Relaxed surfaces of ScCa2O3 (I4/mmm)

Miller indices refer to the conventional cell with roughly a = 3.3 Å, c = 14.1 Å. A slab's termination, or an adsorbate's site, needn't be the most stable one. Unless it was free, the lattice is the bulk crystal's, which may come from another functional.

A (110) slab (10 Ca, 15 O and 5 Sc atoms), relaxed in r2SCAN:
30
Lattice="4.6679 0 0 -2.3339 6.9923 0 0 0 24.3558" pbc="T T F"
Ca 2.334 2.26 7.309
Ca 0 4.733 7.309
O 0 2.132 7.539
O 2.334 4.86 7.539
Sc 0 0 7.738
O 2.334 0 7.713
O 2.334 2.215 9.805
Ca 0 2.354 9.824
Ca 2.334 4.639 9.824
O 0 4.777 9.805
O 0 0 9.893
Sc 2.334 0 9.869
Sc 0 0 12.178
O 2.334 0 12.178
O 0 2.225 12.178
Ca 2.334 2.311 12.178
Ca 0 4.681 12.178
O 2.334 4.767 12.178
O 0 0 14.463
Sc 2.334 0 14.487
Ca 0 2.354 14.532
Ca 2.334 4.639 14.532
O 2.334 2.215 14.551
O 0 4.777 14.551
Sc 0 0 16.618
O 2.334 0 16.643
O 0 2.132 16.817
O 2.334 4.86 16.817
Ca 2.334 2.26 17.047
Ca 0 4.733 17.047

A (110) slab with Ca4O2 beyond the crystal's formula (20 Ca, 26 O and 8 Sc atoms), relaxed in r2SCAN:
54
Lattice="7.3716 0 0 2.9558 8.8555 0 0 0 24.3558" pbc="T T F"
Ca 2.694 1.564 7.125
Ca 7.634 7.292 7.125
Ca 6.043 2.915 7.246
Ca 4.284 5.94 7.246
O 3.474 3.763 7.494
O 6.853 5.092 7.494
O 8.166 2.484 7.797
Sc 1.478 4.428 7.802
O 2.162 6.372 7.797
Ca 5.2 0.701 9.736
Ca 5.127 8.155 9.736
O 2.772 1.522 9.848
O 6.021 2.904 9.807
Ca 3.731 3.644 9.791
Ca 6.597 5.211 9.791
O 4.306 5.951 9.807
O 7.555 7.334 9.848
Sc 8.106 2.216 9.889
O 1.478 4.428 9.885
Sc 2.222 6.64 9.889
O 0 0 10.069
Sc 0 0 12.178
O 5.253 0.711 12.178
Ca 2.946 1.469 12.178
O 8.083 2.157 12.178
Ca 5.903 2.947 12.178
O 3.585 3.724 12.178
Sc 1.478 4.428 12.178
O 6.742 5.132 12.178
Ca 4.424 5.908 12.178
O 2.245 6.699 12.178
Ca 7.382 7.387 12.178
O 5.074 8.144 12.178
O 0 0 14.287
O 2.772 1.522 14.508
Sc 8.106 2.216 14.467
O 6.021 2.904 14.549
O 1.478 4.428 14.471
O 4.306 5.951 14.549
Sc 2.222 6.64 14.467
O 7.555 7.334 14.508
Ca 5.2 0.701 14.619
Ca 3.731 3.644 14.565
Ca 6.597 5.211 14.565
Ca 5.127 8.155 14.619
O 8.166 2.484 16.559
Sc 1.478 4.428 16.554
O 2.162 6.372 16.559
O 3.474 3.763 16.862
O 6.853 5.092 16.862
Ca 6.043 2.915 17.11
Ca 4.284 5.94 17.11
Ca 2.694 1.564 17.231
Ca 7.634 7.292 17.231

A (110) slab with Ca4O4 beyond the crystal's formula (20 Ca, 28 O and 8 Sc atoms), relaxed in r2SCAN:
56
Lattice="7.3716 0 0 2.9558 8.8555 0 0 0 24.3558" pbc="T T F"
Ca 2.648 1.386 7.208
Ca 7.545 7.336 7.228
Ca 5.994 2.94 7.27
Ca 4.34 6.054 7.347
O 3.485 3.788 7.492
O 6.831 5.089 7.486
O 5.443 8.012 7.509
O 8.146 2.483 7.796
Sc 1.51 4.42 7.771
O 2.154 6.384 7.813
Ca 5.136 8.148 9.711
Ca 5.212 0.705 9.767
O 2.776 1.52 9.836
O 6.017 2.904 9.81
Ca 3.728 3.644 9.778
Ca 6.612 5.199 9.793
O 4.31 5.948 9.811
O 7.558 7.335 9.848
Sc 8.104 2.224 9.882
O 1.481 4.423 9.87
Sc 2.219 6.637 9.886
O 7.369 0.001 10.068
Sc 0 0 12.178
O 5.255 0.711 12.16
Ca 2.945 1.468 12.172
O 8.084 2.157 12.177
Ca 5.902 2.948 12.183
O 3.583 3.725 12.176
Sc 1.478 4.428 12.178
O 6.745 5.131 12.179
Ca 4.426 5.908 12.173
O 2.244 6.698 12.179
Ca 7.382 7.388 12.184
O 5.072 8.144 12.196
O 2.959 8.855 14.287
O 2.769 1.52 14.508
Sc 8.108 2.219 14.47
O 6.018 2.908 14.544
O 8.846 4.433 14.486
O 4.31 5.951 14.546
Sc 2.223 6.631 14.474
O 7.551 7.335 14.52
Ca 5.192 0.707 14.645
Ca 3.716 3.656 14.563
Ca 6.599 5.211 14.578
Ca 5.115 8.151 14.589
O 8.173 2.471 16.543
Sc 8.817 4.435 16.585
O 2.182 6.372 16.56
O 4.885 0.844 16.847
O 3.496 3.767 16.869
O 6.842 5.068 16.864
Ca 5.988 2.802 17.009
Ca 2.782 1.519 17.127
Ca 4.333 5.915 17.086
Ca 7.68 7.47 17.148

A (110) slab with Ca2ScO beyond the crystal's formula (20 Ca, 28 O and 10 Sc atoms), relaxed in r2SCAN:
58
Lattice="7.3716 0 0 2.9558 8.8555 0 0 0 24.3558" pbc="T T F"
Ca 4.302 5.959 7.317
Ca 7.503 7.325 7.317
Ca 2.95 1.463 7.353
Ca 5.9 2.965 7.353
O 5.327 0.716 7.52
O 3.523 3.712 7.52
O 6.803 5.081 7.512
O 5.002 8.202 7.512
Sc 7.409 0.124 7.681
O 0.739 2.214 7.699
Sc 1.441 4.303 7.681
Ca 5.156 0.729 9.818
O 2.845 1.509 9.803
O 6.005 2.919 9.803
Ca 3.694 3.698 9.818
Ca 6.634 5.178 9.807
O 4.315 5.943 9.809
O 7.49 7.34 9.809
Ca 5.172 8.106 9.807
O 0.013 0.037 9.918
Sc 0.739 2.214 9.883
O 1.465 4.39 9.918
Sc 2.217 6.642 9.891
Sc 0 0 12.178
O 5.265 0.703 12.179
Ca 2.938 1.48 12.175
O 0.739 2.214 12.173
Ca 5.911 2.948 12.175
O 3.585 3.724 12.179
Sc 1.478 4.428 12.178
O 6.743 5.131 12.176
Ca 4.416 5.907 12.181
O 2.217 6.642 12.183
Ca 7.389 7.376 12.181
O 5.063 8.152 12.176
O 1.491 4.465 14.438
O 2.943 8.818 14.438
Ca 5.156 0.75 14.549
O 2.837 1.515 14.546
Sc 0.739 2.214 14.465
O 6.013 2.912 14.546
Ca 3.694 3.678 14.549
Ca 6.634 5.157 14.538
Sc 2.217 6.642 14.473
Ca 5.172 8.126 14.538
O 4.323 5.936 14.553
O 7.483 7.347 14.553
Sc 8.886 4.552 16.675
O 2.217 6.642 16.657
Sc 2.919 8.731 16.675
O 5.325 0.653 16.844
O 3.524 3.774 16.844
O 6.805 5.143 16.836
O 5.001 8.14 16.836
Ca 2.824 1.531 17.039
Ca 6.025 2.897 17.039
Ca 4.428 5.891 17.003
Ca 7.378 7.393 17.003

A (110) slab with Ca2 beyond the crystal's formula (22 Ca, 30 O and 10 Sc atoms), relaxed in r2SCAN:
62
Lattice="7.3716 0 0 2.9558 8.8555 0 0 0 29.0237" pbc="T T F"
Ca 3.682 6.134 6.784
Ca 6.692 5.14 9.462
Ca 5.269 0.693 9.566
Ca 3.617 3.692 9.579
Ca 5.07 8.158 9.583
O 2.75 1.545 9.86
O 6.115 2.873 9.866
O 4.23 5.959 9.874
Sc 9.551 6.586 9.924
O 7.58 7.307 9.889
O 7.406 0.136 10.127
Sc 8.112 2.238 10.105
O 8.806 4.357 10.08
Ca 2.985 1.464 12.145
Ca 5.87 2.97 12.144
Ca 4.447 5.897 12.126
Ca 7.356 7.377 12.131
O 5.277 0.696 12.153
O 0.742 2.219 12.225
O 3.568 3.731 12.156
Sc 8.85 4.453 12.211
O 6.753 5.127 12.176
O 2.224 6.647 12.219
O 5.047 8.156 12.157
Sc 2.949 8.835 12.212
Ca 5.176 0.731 14.512
O 2.846 1.511 14.511
Sc 0.739 2.214 14.512
O 6.004 2.916 14.513
Ca 3.674 3.696 14.512
O 8.849 4.435 14.517
Ca 6.649 5.164 14.515
O 4.311 5.942 14.513
Sc 2.217 6.642 14.512
O 7.494 7.341 14.511
Ca 5.156 8.12 14.508
O 2.957 8.849 14.507
O 8.107 2.208 16.799
Sc 1.485 4.448 16.812
O 9.582 6.636 16.805
O 5.052 8.156 16.847
Sc 2.955 8.83 16.812
O 5.282 0.697 16.868
Ca 2.979 1.458 16.88
Ca 5.865 2.964 16.879
O 3.572 3.732 16.871
O 6.759 5.128 16.867
Ca 4.449 5.906 16.892
Ca 7.359 7.386 16.898
O 0.044 0.071 18.944
Sc 0.737 2.19 18.918
O 1.443 4.292 18.897
O 4.225 5.976 19.134
Sc 2.254 6.698 19.1
O 7.575 7.324 19.15
O 2.734 1.554 19.158
O 6.099 2.883 19.163
Ca 5.232 0.736 19.445
Ca 6.735 5.125 19.441
Ca 3.58 3.735 19.458
Ca 5.113 8.143 19.562
Ca 8.123 7.15 22.24

A (110) slab with Ca2ScO beyond the crystal's formula (20 Ca, 28 O and 10 Sc atoms), relaxed in r2SCAN:
58
Lattice="7.3716 0 0 2.9558 8.8555 0 0 0 24.3558" pbc="T T F"
Ca 2.804 1.551 7.255
Ca 6.002 2.951 7.296
Ca 4.38 5.893 7.345
Ca 7.409 7.336 7.299
O 3.487 3.773 7.521
O 6.816 5.116 7.519
O 5 8.156 7.52
O 8.123 2.279 7.729
O 2.229 6.628 7.686
Sc 3.023 8.737 7.716
Sc 8.863 4.478 7.768
Ca 5.138 0.746 9.846
O 2.82 1.518 9.817
O 6 2.922 9.814
Ca 3.707 3.672 9.817
Ca 6.62 5.174 9.832
O 4.332 5.934 9.8
O 7.484 7.344 9.812
Ca 5.198 8.118 9.826
O 0.013 0.01 9.899
Sc 8.09 2.195 9.858
O 8.842 4.423 9.901
Sc 9.586 6.666 9.871
Sc 0 0 12.178
O 5.255 0.708 12.174
Ca 2.925 1.484 12.175
O 8.105 2.212 12.169
Ca 5.917 2.947 12.186
O 3.582 3.725 12.173
Sc 1.478 4.428 12.178
O 6.746 5.131 12.183
Ca 4.411 5.908 12.17
O 2.223 6.643 12.187
Ca 7.402 7.372 12.18
O 5.072 8.148 12.182
Ca 5.13 0.737 14.53
O 2.844 1.512 14.544
Sc 0.741 2.189 14.485
Ca 3.708 3.682 14.524
O 1.485 4.433 14.455
Ca 6.62 5.183 14.539
O 4.327 5.933 14.542
Sc 2.238 6.66 14.498
O 7.508 7.337 14.539
Ca 5.189 8.109 14.51
O 10.314 8.846 14.457
O 5.996 2.921 14.556
Sc 7.304 0.119 16.639
Sc 1.464 4.377 16.588
O 2.204 6.576 16.627
O 8.098 2.227 16.669
O 5.327 0.699 16.836
O 3.511 3.739 16.837
O 6.841 5.083 16.835
Ca 5.948 2.963 17.011
Ca 2.918 1.52 17.056
Ca 4.326 5.904 17.06
Ca 7.523 7.304 17.101
